Relaxed surfaces of Ag13Zn2 (C2/m)

Miller indices refer to the conventional cell with roughly a = 14.6 Å, b = 4.0 Å, c = 8.6 Å, beta = 101.3°. A slab's termination, or an adsorbate's site, needn't be the most stable one. Unless it was free, the lattice is the bulk crystal's, which may come from another functional.

A (11-3) slab (65 Ag and 10 Zn atoms), relaxed in r2SCAN+rVV10:
75
Lattice="7.6174 0 0 2.7329 13.9473 0 0 0 23.7853" pbc="T T F"
Ag 6 0.256 7.227
Ag 1.164 1.205 7.218
Ag 6.569 3.074 7.204
Ag 1.704 4.009 7.246
Ag 4.379 4.951 7.203
Ag 7.169 5.87 7.219
Ag 4.937 7.721 7.205
Ag 7.719 8.628 7.25
Ag 2.758 9.549 7.233
Ag 5.519 10.55 7.208
Ag 3.355 12.379 7.198
Ag 3.826 2.088 7.264
Zn 2.241 6.767 7.301
Ag 8.22 11.427 7.252
Zn 6.069 13.28 7.306
Ag 7.162 1.512 9.544
Ag 3.881 10.793 9.549
Ag 4.424 0.558 9.607
Zn 2.256 2.427 9.583
Ag 4.945 3.35 9.56
Ag 7.712 4.284 9.575
Ag 2.774 5.199 9.604
Ag 5.517 6.155 9.553
Ag 8.26 7.084 9.597
Ag 3.324 8.019 9.559
Ag 6.095 8.95 9.554
Zn 8.787 9.866 9.586
Ag 6.638 11.732 9.599
Ag 9.334 12.636 9.583
Ag 4.445 13.62 9.552
Ag 2.835 0.876 11.893
Ag 5.541 1.776 11.922
Ag 0.654 2.736 11.863
Ag 3.36 3.636 11.892
Ag 6.114 4.587 11.884
Zn 1.18 5.506 11.893
Ag 3.898 6.429 11.897
Ag 6.655 7.366 11.917
Ag 1.721 8.296 11.902
Ag 4.464 9.229 11.893
Ag 7.207 10.163 11.883
Ag 2.273 11.093 11.868
Ag 5.03 12.03 11.888
Zn 7.748 12.953 11.892
Ag 2.813 13.872 11.901
Ag 6.1 0.228 14.21
Ag 1.25 1.161 14.225
Zn 3.939 2.085 14.202
Ag 6.65 3 14.242
Ag 1.771 3.954 14.178
Ag 4.482 4.839 14.233
Ag 7.211 5.823 14.202
Ag 2.29 6.727 14.187
Ag 5.047 7.666 14.236
Zn 7.758 8.593 14.199
Ag 2.832 9.509 14.232
Ag 5.604 10.439 14.226
Ag 8.285 11.375 14.188
Ag 3.411 12.304 14.232
Ag 6.153 13.26 14.181
Ag 4.491 0.503 16.54
Ag 2.368 2.424 16.521
Zn 2.858 5.179 16.479
Ag 8.325 7.032 16.533
Ag 8.826 9.831 16.535
Zn 6.687 11.692 16.485
Ag 7.243 1.438 16.581
Ag 5.031 3.307 16.567
Ag 7.812 4.255 16.558
Ag 5.573 6.08 16.587
Ag 3.409 7.909 16.577
Ag 6.17 8.91 16.552
Ag 3.991 10.738 16.581
Ag 9.376 12.589 16.566
Ag 4.549 13.508 16.582

A (510) slab (65 Ag and 10 Zn atoms), relaxed in r2SCAN+rVV10:
75
Lattice="8.6172 0 0 1.5301 12.3195 0 0 0 23.7941" pbc="T T F"
Ag 0.031 0.049 7.24
Ag 5.835 0.04 7.245
Ag 1.513 2.545 7.23
Ag 4.387 2.543 7.235
Ag 8.707 5.017 7.225
Ag 2.978 5.054 7.214
Ag 5.819 5.057 7.223
Ag 1.545 7.518 7.207
Ag 7.286 7.505 7.212
Ag 3.02 9.912 7.242
Ag 5.867 9.913 7.244
Ag 2.932 0.049 7.278
Ag 7.252 2.523 7.255
Zn 4.421 7.48 7.299
Zn 8.741 9.925 7.303
Ag 1.488 0.865 9.586
Ag 4.366 0.874 9.587
Zn 7.228 0.872 9.588
Ag 2.939 3.324 9.593
Ag 5.841 3.337 9.587
Ag 8.663 3.324 9.591
Ag 1.523 5.807 9.572
Ag 4.388 5.805 9.58
Ag 7.268 5.799 9.586
Ag 2.988 8.288 9.565
Ag 5.827 8.284 9.577
Ag 8.716 8.282 9.565
Zn 4.434 10.745 9.575
Ag 7.291 10.746 9.571
Ag 1.558 10.757 9.558
Zn 2.912 1.683 11.888
Ag 5.784 1.698 11.875
Ag 8.649 1.697 11.877
Ag 1.499 4.123 11.917
Ag 4.363 4.122 11.919
Zn 7.235 4.136 11.907
Ag 2.947 6.583 11.926
Ag 5.854 6.584 11.92
Ag 8.669 6.58 11.917
Ag 1.53 9.07 11.897
Ag 4.397 9.08 11.873
Ag 7.28 9.059 11.921
Ag 3.008 11.559 11.877
Ag 5.824 11.555 11.874
Ag 8.731 11.556 11.868
Ag 0.007 0.013 14.222
Ag 2.879 0.021 14.208
Ag 5.76 0.015 14.214
Ag 1.484 2.496 14.203
Ag 4.306 2.483 14.207
Ag 7.208 2.496 14.201
Zn 2.919 4.948 14.206
Ag 5.782 4.946 14.207
Ag 8.659 4.955 14.208
Ag 1.502 7.382 14.236
Ag 4.387 7.393 14.223
Zn 7.243 7.395 14.219
Ag 2.961 9.858 14.229
Ag 5.85 9.856 14.217
Ag 8.689 9.852 14.23
Ag 2.895 3.297 16.539
Ag 4.312 5.779 16.549
Ag 7.215 5.771 16.516
Zn 2.936 8.215 16.492
Zn 7.257 10.659 16.495
Ag 1.44 0.802 16.569
Ag 4.329 0.763 16.571
Ag 7.169 0.766 16.58
Ag 5.76 3.277 16.559
Ag 8.634 3.275 16.564
Ag 1.499 5.771 16.554
Ag 5.81 8.226 16.55
Ag 8.657 8.227 16.552
Ag 1.515 10.622 16.588
Ag 4.391 10.634 16.582

A (20-1) slab (26 Ag and 4 Zn atoms), relaxed in r2SCAN+rVV10:
30
Lattice="4.0018 0 0 2.0009 10.0948 0 0 0 24.6862" pbc="T T F"
Ag 2.001 0.028 7.206
Ag 4.002 2.163 7.248
Ag 4.002 5.93 7.228
Ag 2.001 8.026 7.213
Zn 2.001 4.048 7.423
Ag 4.002 8.053 9.247
Ag 2.001 10.085 9.219
Ag 2.001 2.018 9.271
Ag 2.001 6.065 9.301
Ag 4.002 4.066 9.353
Ag 4.002 1.978 11.331
Ag 2.001 4.081 11.349
Zn 4.002 6.084 11.344
Ag 2.001 8.051 11.321
Ag 4.002 10.065 11.328
Ag 2.001 1.968 13.337
Zn 2.001 10.061 13.342
Ag 4.002 4.072 13.356
Ag 2.001 6.08 13.359
Ag 4.002 8.094 13.365
Ag 4.002 1.983 15.333
Ag 2.001 4.032 15.415
Ag 2.001 8.091 15.439
Ag 4.002 10.08 15.386
Ag 4.002 6.059 15.467
Zn 2.001 2.001 17.263
Ag 4.002 3.887 17.438
Ag 4.002 0.119 17.458
Ag 2.001 6.021 17.48
Ag 4.002 8.119 17.473

A (010) slab (78 Ag and 12 Zn atoms), relaxed in r2SCAN+rVV10:
90
Lattice="8.6172 0 0 3.0602 14.3777 0 0 0 24.4045" pbc="T T F"
Ag 0 0 7.201
Ag 2.872 0.062 7.195
Ag 5.752 2.863 7.204
Ag 8.655 2.905 7.223
Ag 2.953 5.681 7.197
Ag 5.85 5.729 7.228
Ag 8.683 5.761 7.208
Ag 2.995 8.617 7.208
Ag 5.828 8.649 7.228
Ag 8.724 8.697 7.197
Ag 3.023 11.472 7.223
Ag 5.926 11.515 7.204
Ag 8.806 14.315 7.195
Zn 2.908 2.868 7.354
Zn 8.77 11.51 7.354
Ag 1.458 1.446 9.208
Ag 4.313 1.441 9.209
Ag 7.193 1.463 9.182
Ag 1.488 4.298 9.2
Ag 4.379 4.296 9.198
Zn 7.234 4.305 9.167
Ag 1.53 7.189 9.183
Ag 4.396 7.195 9.187
Ag 7.282 7.183 9.187
Zn 4.443 10.072 9.167
Ag 7.298 10.081 9.198
Ag 10.189 10.08 9.2
Ag 4.485 12.914 9.182
Ag 7.364 12.936 9.209
Ag 10.219 12.932 9.208
Ag 0 0 11.215
Ag 2.866 0.018 11.211
Zn 2.909 2.882 11.2
Ag 5.78 2.895 11.196
Ag 8.644 2.908 11.194
Ag 2.952 5.712 11.198
Ag 5.854 5.728 11.193
Ag 8.669 5.728 11.192
Ag 3.008 8.649 11.192
Ag 5.824 8.649 11.193
Ag 8.725 8.666 11.198
Ag 3.034 11.47 11.194
Ag 5.897 11.482 11.196
Zn 8.768 11.495 11.2
Ag 8.811 14.36 11.211
Ag 1.478 1.46 13.213
Ag 4.293 1.461 13.212
Ag 7.195 1.477 13.207
Ag 1.504 4.281 13.211
Ag 4.367 4.294 13.209
Zn 7.238 4.306 13.205
Ag 1.53 7.189 13.19
Ag 4.396 7.207 13.194
Ag 7.281 7.171 13.194
Zn 4.44 10.071 13.205
Ag 7.311 10.084 13.209
Ag 10.174 10.097 13.211
Ag 4.482 12.901 13.207
Ag 7.384 12.917 13.212
Ag 10.199 12.917 13.213
Ag 0 0 15.221
Ag 2.866 0.006 15.218
Zn 2.913 2.884 15.237
Ag 5.768 2.893 15.206
Ag 8.659 2.891 15.205
Ag 2.955 5.725 15.222
Ag 5.834 5.748 15.195
Ag 8.689 5.743 15.196
Ag 2.988 8.635 15.196
Ag 5.843 8.63 15.195
Ag 8.723 8.652 15.222
Ag 3.018 11.487 15.205
Ag 5.909 11.485 15.206
Zn 8.764 11.494 15.237
Ag 8.812 14.371 15.218
Zn 7.239 4.321 17.051
Zn 4.438 10.056 17.051
Ag 1.465 1.428 17.197
Ag 4.298 1.46 17.176
Ag 7.194 1.508 17.207
Ag 1.493 4.284 17.182
Ag 4.395 4.326 17.201
Ag 7.276 7.126 17.21
Ag 1.53 7.189 17.204
Ag 4.402 7.251 17.21
Ag 7.282 10.052 17.201
Ag 10.185 10.094 17.182
Ag 4.484 12.87 17.207
Ag 7.38 12.917 17.176
Ag 10.213 12.95 17.197

A (310) slab (52 Ag and 8 Zn atoms), relaxed in r2SCAN+rVV10 with the first 24 atoms held:
60
Lattice="8.6172 0 0 1.5301 9.3655 0 0 0 26.1032" pbc="T T F"
Ag 1.473 4.969 10.88
Ag 4.296 4.968 10.882
Ag 7.195 4.976 10.875
Zn 2.913 7.343 11.505
Ag 5.778 7.352 11.498
Ag 8.644 7.36 11.491
Ag 2.839 0.343 12.137
Ag 8.591 0.335 12.143
Zn 5.705 0.352 12.129
Ag 1.422 2.719 12.76
Ag 4.321 2.727 12.752
Ag 7.144 2.726 12.754
Ag 2.869 5.141 13.343
Ag 5.748 5.119 13.362
Ag 8.617 5.13 13.353
Ag 7.195 7.541 13.946
Ag 1.473 7.534 13.952
Ag 4.296 7.532 13.953
Zn 1.382 0.542 14.577
Ag 4.248 0.551 14.569
Ag 7.114 0.559 14.563
Ag 2.839 2.908 15.208
Zn 5.705 2.917 15.201
Ag 8.591 2.9 15.215
Ag 0.007 0.023 7.315
Ag 2.865 0.025 7.321
Ag 7.263 9.287 7.345
Ag 1.457 2.435 7.827
Ag 4.303 2.411 7.834
Ag 7.173 2.368 7.825
Ag 5.762 4.759 8.405
Ag 8.625 4.777 8.401
Zn 2.898 4.719 8.491
Ag 1.489 7.074 8.959
Ag 4.349 7.081 8.959
Zn 7.215 7.074 9.003
Ag 1.414 0.077 9.72
Ag 4.313 0.11 9.711
Ag 7.148 0.106 9.709
Ag 2.864 2.539 10.299
Ag 5.744 2.534 10.311
Ag 8.617 2.549 10.292
Ag 1.428 5.327 15.801
Ag 4.313 5.323 15.796
Ag 7.153 5.319 15.797
Ag 2.876 7.812 16.381
Ag 5.75 7.77 16.387
Ag 8.622 7.764 16.397
Ag 5.686 0.79 17.092
Ag 8.581 0.825 17.148
Ag 2.786 0.81 17.162
Zn 1.408 3.174 17.592
Ag 4.282 3.167 17.658
Ag 7.111 3.178 17.653
Zn 5.719 5.496 18.197
Ag 8.607 5.441 18.271
Ag 2.842 5.452 18.271
Ag 4.321 7.774 18.77
Ag 7.155 7.783 18.778
Ag 1.432 7.853 18.775

A (311) slab (52 Ag and 8 Zn atoms), relaxed in r2SCAN+rVV10:
60
Lattice="9.4896 0 0 1.1419 9.4322 0 0 0 24.6034" pbc="T T F"
Ag 5.624 0.059 7.336
Ag 7.724 1.937 7.347
Ag 4.52 7.627 7.299
Ag 9.829 3.961 7.383
Zn 2.396 5.845 7.473
Ag 2.982 0.88 8.098
Ag 5.121 2.748 8.108
Ag 9.33 6.613 8.117
Ag 1.937 8.465 8.092
Ag 7.247 4.658 8.152
Ag 0.401 1.67 9.032
Ag 2.543 3.552 8.975
Ag 4.634 5.408 8.981
Ag 6.766 7.317 9.037
Zn 8.94 9.185 9.005
Ag 5.166 0.544 10.035
Zn 9.387 4.382 10.031
Ag 4.163 8.119 10.03
Ag 7.288 2.49 10.051
Ag 1.992 6.233 10.06
Ag 2.549 1.381 10.905
Ag 4.693 3.272 10.918
Ag 6.799 5.167 10.925
Ag 8.887 7.055 10.901
Ag 1.53 8.937 10.891
Ag 7.295 0.28 11.816
Ag 9.419 2.201 11.831
Ag 2.07 4.044 11.783
Zn 6.333 7.823 11.839
Ag 4.213 5.968 11.858
Ag 8.95 4.855 12.746
Ag 4.726 1.111 12.788
Zn 6.83 3 12.764
Ag 1.603 6.779 12.82
Ag 3.744 8.623 12.773
Ag 9.472 0.01 13.699
Ag 2.144 1.887 13.712
Ag 4.276 3.769 13.702
Ag 6.364 5.657 13.678
Ag 8.47 7.551 13.685
Ag 1.681 4.59 14.543
Ag 6.855 0.847 14.568
Ag 9 2.705 14.574
Zn 3.776 6.442 14.572
Ag 5.875 8.334 14.552
Zn 4.223 1.639 15.598
Ag 6.397 3.507 15.566
Ag 8.529 5.415 15.623
Ag 1.131 7.272 15.628
Ag 3.272 9.154 15.572
Ag 9.039 0.511 16.506
Ag 1.736 2.359 16.511
Ag 3.833 4.21 16.486
Ag 5.915 6.166 16.451
Ag 8.041 8.075 16.496
Zn 1.277 4.979 17.131
Ag 3.334 6.862 17.221
Ag 6.397 1.332 17.267
Ag 8.643 3.197 17.304
Ag 5.439 8.886 17.257

A (11-2) slab (52 Ag and 8 Zn atoms), relaxed in r2SCAN+rVV10 with the first 22 atoms held:
60
Lattice="7.6174 0 0 -3.8333 11.1184 0 0 0 25.914" pbc="T T F"
Ag 0.663 1.22 10.89
Ag 3.353 2.091 11.107
Ag 6.105 3.017 11.299
Zn 1.203 3.919 11.497
Ag 3.887 4.814 11.692
Ag -0.953 5.732 11.899
Ag 1.717 6.628 12.086
Ag 4.464 7.555 12.276
Ag -0.407 8.481 12.465
Ag 2.263 9.378 12.652
Ag -2.577 10.296 12.86
Zn 3.94 0.072 13.054
Ag 6.656 0.975 13.253
Ag 1.79 1.901 13.445
Ag 4.48 2.771 13.662
Ag -0.388 3.739 13.817
Ag 2.302 4.609 14.034
Ag 5.054 5.535 14.226
Zn 0.152 6.437 14.424
Ag 2.836 7.332 14.619
Ag -2.004 8.25 14.826
Ag 0.666 9.147 15.013
Zn 2.282 6.276 7.503
Ag 4.929 7.105 7.495
Ag 0.098 7.933 7.675
Ag 2.759 8.895 7.804
Ag -2.083 9.837 7.985
Ag 0.607 10.682 8.189
Ag 7.197 0.493 8.341
Zn 2.301 1.351 8.62
Ag 4.963 2.255 8.749
Ag 0.129 3.163 8.909
Ag 2.8 4.055 9.039
Ag 5.533 4.974 9.267
Ag 0.621 5.846 9.53
Ag 3.362 6.82 9.805
Ag -1.496 7.74 9.952
Zn 1.18 8.647 10.164
Ag 3.883 9.57 10.326
Ag -0.975 10.48 10.553
Ag 5.544 0.248 10.735
Ag 3.404 10.074 15.204
Ag -1.47 11.022 15.361
Ag 5.033 0.786 15.571
Ag 0.182 1.704 15.76
Zn 2.864 2.652 15.949
Ag 5.599 3.53 16.136
Ag 0.752 4.495 16.375
Ag 3.432 5.351 16.643
Ag -1.454 6.317 16.83
Ag 1.212 7.182 17.005
Ag 3.98 8.072 17.181
Zn -0.938 8.992 17.306
Ag 1.76 9.853 17.561
Ag -3.079 10.74 17.756
Ag 3.432 0.498 17.924
Ag 6.193 1.427 18.129
Ag 1.313 2.394 18.218
Ag 3.988 3.206 18.372
Ag -0.92 4.155 18.571

A (110) slab (39 Ag and 6 Zn atoms), relaxed in r2SCAN+rVV10 with the first 15 atoms held:
45
Lattice="7.6174 0 0 -1.7309 8.4415 0 0 0 25.2114" pbc="T T F"
Zn 3.261 2.08 11.061
Ag 2.674 4.884 11.058
Ag 2.088 7.69 11.055
Ag 5.976 2.592 11.83
Ag 5.425 5.418 11.838
Ag 4.835 8.226 11.834
Ag 1.696 0.321 12.613
Ag 1.11 3.126 12.61
Zn 0.523 5.931 12.607
Ag 4.366 0.837 13.37
Ag 3.8 3.603 13.371
Ag 3.207 6.441 13.367
Ag 7.143 1.354 14.156
Ag 6.55 4.192 14.153
Ag 5.985 6.958 14.154
Ag 3.799 5.102 7.293
Ag 3.148 7.907 7.309
Zn 4.3 2.286 7.464
Ag 7.61 0.001 7.975
Ag 6.985 2.801 7.971
Ag -1.056 5.647 7.98
Ag 2.089 3.344 8.627
Ag 2.68 0.504 8.651
Zn 1.569 6.129 8.694
Ag 4.299 6.661 9.527
Ag 5.422 1.04 9.556
Ag 4.857 3.844 9.552
Ag 0.614 1.579 10.279
Ag 0.011 4.406 10.282
Ag -0.554 7.178 10.291
Zn 2.172 1.853 14.949
Ag 1.596 4.665 14.924
Ag 1.014 7.474 14.92
Ag 4.919 2.374 15.665
Ag 4.338 5.201 15.67
Ag 3.767 8.003 15.673
Ag 0.667 0.101 16.53
Ag 0.101 2.922 16.538
Zn -0.519 5.728 16.495
Ag 3.314 0.617 17.213
Ag 2.771 3.398 17.209
Ag 2.103 6.22 17.225
Ag 6.019 1.126 17.923
Ag 5.514 3.981 17.886
Ag 4.894 6.741 17.904

A (100) slab (26 Ag and 4 Zn atoms), relaxed in r2SCAN+rVV10:
30
Lattice="4.0018 0 0 0 8.6172 0 0 0 27.3986" pbc="T T F"
Ag 0 0.009 7.254
Ag 0 2.947 7.253
Zn 0 5.779 7.469
Ag 2.001 1.479 8.594
Ag 2.001 4.372 8.584
Ag 2.001 7.194 8.576
Ag 0 0.039 10.114
Ag 0 2.91 10.129
Ag 0 5.797 10.172
Ag 2.001 1.506 11.56
Ag 2.001 4.325 11.551
Ag 2.001 7.23 11.581
Ag 0 0.044 13.016
Zn 0 2.918 12.996
Ag 0 5.801 13.041
Ag 2.001 1.486 14.383
Ag 2.001 4.346 14.358
Zn 2.001 7.229 14.403
Ag 0 0.024 15.839
Ag 0 2.917 15.818
Ag 0 5.822 15.848
Ag 2.001 4.35 17.226
Ag 2.001 1.491 17.284
Ag 2.001 7.238 17.27
Ag 0 0.051 18.804
Ag 0 2.953 18.823
Ag 0 5.775 18.815
Zn 2.001 4.368 19.929
Ag 2.001 1.521 20.145
Ag 2.001 7.2 20.145

A (310) slab (52 Ag and 8 Zn atoms), relaxed in r2SCAN+rVV10:
60
Lattice="8.6172 0 0 1.5301 9.3655 0 0 0 26.0634" pbc="T T F"
Ag 3.016 8.798 7.348
Ag 5.901 8.797 7.335
Zn 8.76 8.883 7.459
Ag 2.933 1.778 7.853
Ag 5.833 1.791 7.854
Ag 8.657 1.795 7.853
Ag 1.51 4.168 8.398
Ag 4.38 4.152 8.403
Ag 7.255 4.156 8.413
Ag 8.707 6.579 8.907
Ag 2.971 6.536 8.97
Ag 5.815 6.538 8.974
Ag 1.57 8.943 9.714
Zn 4.441 8.899 9.675
Ag 7.29 8.928 9.718
Ag 1.496 1.961 10.309
Ag 4.361 1.96 10.311
Zn 7.23 1.966 10.315
Ag 2.942 4.354 10.89
Ag 5.84 4.362 10.883
Ag 8.668 4.367 10.864
Ag 7.273 6.739 11.497
Ag 1.516 6.757 11.49
Ag 4.389 6.783 11.47
Ag 3.014 9.189 12.117
Ag 5.82 9.183 12.118
Ag 8.727 9.195 12.116
Zn 2.907 2.217 12.743
Ag 5.781 2.22 12.729
Ag 8.65 2.234 12.721
Ag 1.497 4.567 13.342
Ag 4.366 4.58 13.335
Zn 7.24 4.584 13.32
Ag 2.951 6.971 13.948
Ag 5.857 6.983 13.945
Ag 8.663 6.977 13.946
Ag 0.014 0.044 14.574
Ag 5.759 0.018 14.594
Ag 2.875 0.062 14.566
Ag 1.479 2.434 15.199
Ag 4.307 2.439 15.18
Ag 7.205 2.446 15.174
Zn 2.918 4.834 15.749
Ag 5.786 4.84 15.752
Ag 8.652 4.84 15.755
Ag 1.49 7.223 16.349
Ag 4.387 7.238 16.346
Zn 7.237 7.267 16.388
Ag 4.332 0.262 17.09
Ag 7.177 0.265 17.093
Ag 1.44 0.222 17.157
Ag 2.892 2.644 17.65
Ag 5.767 2.648 17.66
Ag 8.638 2.633 17.666
Ag 1.491 5.006 18.211
Ag 4.314 5.009 18.21
Ag 7.214 5.022 18.211
Zn 2.917 7.283 18.605
Ag 5.776 7.369 18.728
Ag 8.661 7.368 18.715

A (112) slab (52 Ag and 8 Zn atoms), relaxed in r2SCAN+rVV10:
60
Lattice="7.6174 0 0 0.3714 11.7548 0 0 0 24.585" pbc="T T F"
Ag 4.821 0.14 7.32
Ag 6.424 2.461 7.315
Ag 0.482 4.806 7.274
Ag 2.111 7.182 7.343
Zn 3.685 9.509 7.471
Ag 7.583 0.004 8.096
Ag 1.607 2.345 8.096
Ag 3.2 4.688 8.098
Ag 4.761 7.078 8.118
Ag 6.331 9.427 8.108
Zn 4.228 2.289 8.977
Ag 5.857 4.59 9.001
Ag 7.465 6.969 8.975
Ag 1.45 9.316 8.983
Ag 3.042 11.671 9.028
Ag 7.033 2.119 10.002
Ag 1.022 4.503 10.006
Zn 2.598 6.848 10.019
Ag 5.762 11.55 10.034
Ag 4.169 9.194 10.087
Ag 2.166 2.009 10.904
Ag 3.713 4.368 10.888
Ag 5.307 6.716 10.89
Ag 6.928 9.065 10.903
Ag 0.943 11.409 10.92
Ag 4.844 1.888 11.797
Ag 6.468 4.252 11.82
Ag 0.457 6.595 11.763
Ag 2.044 8.956 11.845
Zn 3.625 11.324 11.855
Zn 1.581 4.111 12.73
Ag 3.163 6.479 12.74
Ag 7.609 1.792 12.788
Ag 4.75 8.84 12.822
Ag 6.356 11.183 12.765
Ag 2.67 1.671 13.681
Ag 4.264 4.026 13.665
Ag 5.896 6.37 13.682
Ag 7.517 8.719 13.695
Ag 1.494 11.067 13.697
Ag 1.037 6.241 14.498
Ag 5.42 1.561 14.583
Ag 7.062 3.885 14.551
Zn 2.609 8.587 14.566
Ag 4.184 10.932 14.579
Zn 0.607 1.392 15.608
Ag 2.164 3.764 15.558
Ag 3.756 6.119 15.602
Ag 5.359 8.466 15.61
Ag 6.967 10.845 15.584
Ag 3.228 1.335 16.489
Ag 4.87 3.676 16.489
Ag 6.493 6.008 16.477
Ag 0.445 8.357 16.467
Ag 2.007 10.747 16.487
Zn 1.522 5.926 17.114
Ag 3.096 8.253 17.242
Ag 6.028 1.219 17.27
Ag 7.631 3.54 17.265
Ag 4.724 10.629 17.311

A (021) slab (78 Ag and 12 Zn atoms), relaxed in r2SCAN+rVV10:
90
Lattice="10.2912 0 0 2.3553 12.3735 0 0 0 25.9346" pbc="T T F"
Ag 6.433 0.189 7.44
Ag 4.471 2.174 7.377
Ag 10.758 10.419 7.538
Ag 4.337 6.327 7.764
Zn 2.368 8.344 7.829
Ag 6.353 4.179 7.897
Ag 8.39 2.179 8.008
Ag 0.049 0.03 8.098
Ag 4.337 10.237 8.243
Ag 6.359 8.225 8.373
Ag 8.378 6.076 8.489
Ag 1.932 2.062 8.65
Zn 10.267 4.041 8.733
Ag 6.269 12.216 8.761
Ag 8.274 10.185 8.924
Ag 10.268 8.101 9.043
Ag 1.86 5.98 9.077
Ag 3.896 4.018 9.335
Zn 5.99 1.904 9.549
Ag 10.305 12.209 9.684
Ag 1.977 10.085 9.84
Ag 3.944 8.012 9.95
Ag 5.957 5.94 10.058
Ag 7.968 3.866 10.226
Ag 9.941 1.799 10.332
Ag 3.996 12.077 10.41
Zn 5.979 10.027 10.499
Ag 7.927 7.929 10.674
Ag 9.959 5.888 10.838
Ag 3.605 1.702 11.028
Ag 1.567 3.771 10.951
Ag 7.888 12.003 11.157
Ag 9.895 9.878 11.332
Zn 1.583 7.827 11.482
Ag 3.497 5.77 11.575
Ag 5.532 3.631 11.701
Ag 7.513 1.601 11.867
Ag 11.885 11.879 12.034
Ag 3.615 9.785 12.12
Ag 5.553 7.737 12.257
Ag 7.58 5.624 12.406
Zn 9.531 3.572 12.526
Ag 1.202 1.494 12.652
Ag 5.567 11.771 12.737
Ag 7.481 9.688 12.862
Ag 9.543 7.624 13.073
Ag 1.167 5.541 13.197
Ag 3.176 3.445 13.283
Zn 5.138 1.367 13.408
Ag 9.445 11.689 13.529
Ag 11.472 9.575 13.678
Ag 3.118 7.527 13.815
Ag 5.139 5.434 13.901
Ag 7.156 3.339 14.068
Ag 9.137 1.308 14.234
Ag 3.236 11.543 14.359
Zn 5.15 9.486 14.453
Ag 7.129 7.435 14.603
Ag 9.136 5.309 14.778
Ag 0.773 3.238 14.906
Ag 2.811 1.168 14.984
Ag 7.065 11.425 15.097
Ag 9.098 9.383 15.261
Zn 11.046 7.285 15.435
Ag 2.737 5.236 15.525
Ag 4.729 3.14 15.603
Ag 6.701 1.073 15.709
Ag 11.067 11.373 15.877
Ag 2.789 9.301 15.985
Ag 4.756 7.227 16.095
Ag 6.719 5.104 16.25
Zn 8.679 3.035 16.385
Ag 0.482 0.921 16.6
Ag 6.756 9.211 16.892
Ag 4.874 11.332 16.857
Ag 8.751 7.127 17.01
Zn 4.402 0.898 17.202
Ag 10.755 5.097 17.173
Ag 2.446 2.877 17.285
Ag 8.646 11.236 17.445
Ag 10.666 9.087 17.562
Ag 2.396 7.075 17.692
Ag 4.33 4.909 17.836
Ag 6.279 2.76 17.927
Ag 8.317 0.76 18.037
Zn 4.365 8.968 18.105
Ag 2.397 10.985 18.17
Ag 6.266 6.894 18.397
Ag 8.236 4.75 18.495
Ag 10.198 2.765 18.557

A (511) slab (65 Ag and 10 Zn atoms), relaxed in r2SCAN+rVV10:
75
Lattice="9.501 0 0 -2.8261 12.0882 0 0 0 25.3867" pbc="T T F"
Ag 7.025 4.249 7.352
Ag 7.527 7.073 7.626
Ag -0.389 2.304 7.789
Ag 0.104 5.158 7.966
Zn -1.386 9.751 8.016
Ag 1.652 0.413 8.143
Ag 0.636 7.987 8.235
Ag 2.187 3.286 8.375
Ag 1.079 10.755 8.54
Ag 2.676 6.14 8.644
Ag 4.302 1.438 8.818
Ag 4.765 4.282 9.035
Zn 3.148 8.934 9.01
Ag 3.632 11.701 9.21
Ag 5.217 7.137 9.275
Ag 6.899 2.404 9.475
Ag 5.771 9.921 9.47
Zn 8.994 0.56 9.891
Ag 7.351 5.269 9.868
Ag -1.638 8.097 10.153
Ag -0.022 3.427 10.312
Ag -1.143 10.92 10.425
Ag 0.51 6.261 10.566
Ag 2.175 1.604 10.703
Ag 1.023 9.093 10.857
Ag 2.648 4.393 10.982
Zn 1.508 11.874 11.112
Ag 3.129 7.217 11.256
Ag 4.787 2.579 11.404
Ag 3.618 10.045 11.521
Ag 5.264 5.388 11.728
Ag 6.929 0.785 11.791
Ag 5.721 8.184 11.968
Zn 7.377 3.546 12.128
Ag 6.21 11.013 12.197
Ag 7.839 6.321 12.428
Ag 0.016 1.721 12.513
Ag -1.141 9.17 12.693
Ag 0.529 4.532 12.874
Ag -0.619 12.019 12.959
Ag 1.01 7.327 13.19
Zn 2.669 2.706 13.259
Ag 1.499 10.156 13.419
Ag 3.117 5.468 13.596
Ag 4.782 0.865 13.659
Ag 3.602 8.295 13.866
Ag 5.259 3.673 13.983
Ag 4.091 11.124 14.131
Zn 5.712 6.466 14.274
Ag 7.398 1.859 14.405
Ag 6.197 9.247 14.53
Ag 7.871 4.648 14.683
Ag -2.791 12.079 14.82
Ag -1.138 7.42 14.962
Ag 0.567 2.826 15.074
Ag -0.643 10.244 15.234
Ag 2.695 0.983 15.518
Zn 1.052 5.693 15.496
Ag 3.147 3.848 15.911
Ag 1.449 8.419 15.916
Ag 2.003 11.204 16.112
Ag 3.588 6.639 16.177
Ag 5.281 1.97 16.351
Zn 4.072 9.407 16.377
Ag 5.744 4.814 16.569
Ag 7.37 0.112 16.742
Ag 6.141 7.586 16.847
Ag 7.859 2.966 17.012
Ag -1.107 5.839 17.244
Ag 6.584 10.354 17.151
Ag 0.441 1.094 17.421
Zn -0.895 8.59 17.371
Ag 0.934 3.949 17.598
Ag -0.307 11.267 17.761
Ag 3.021 2.003 18.034
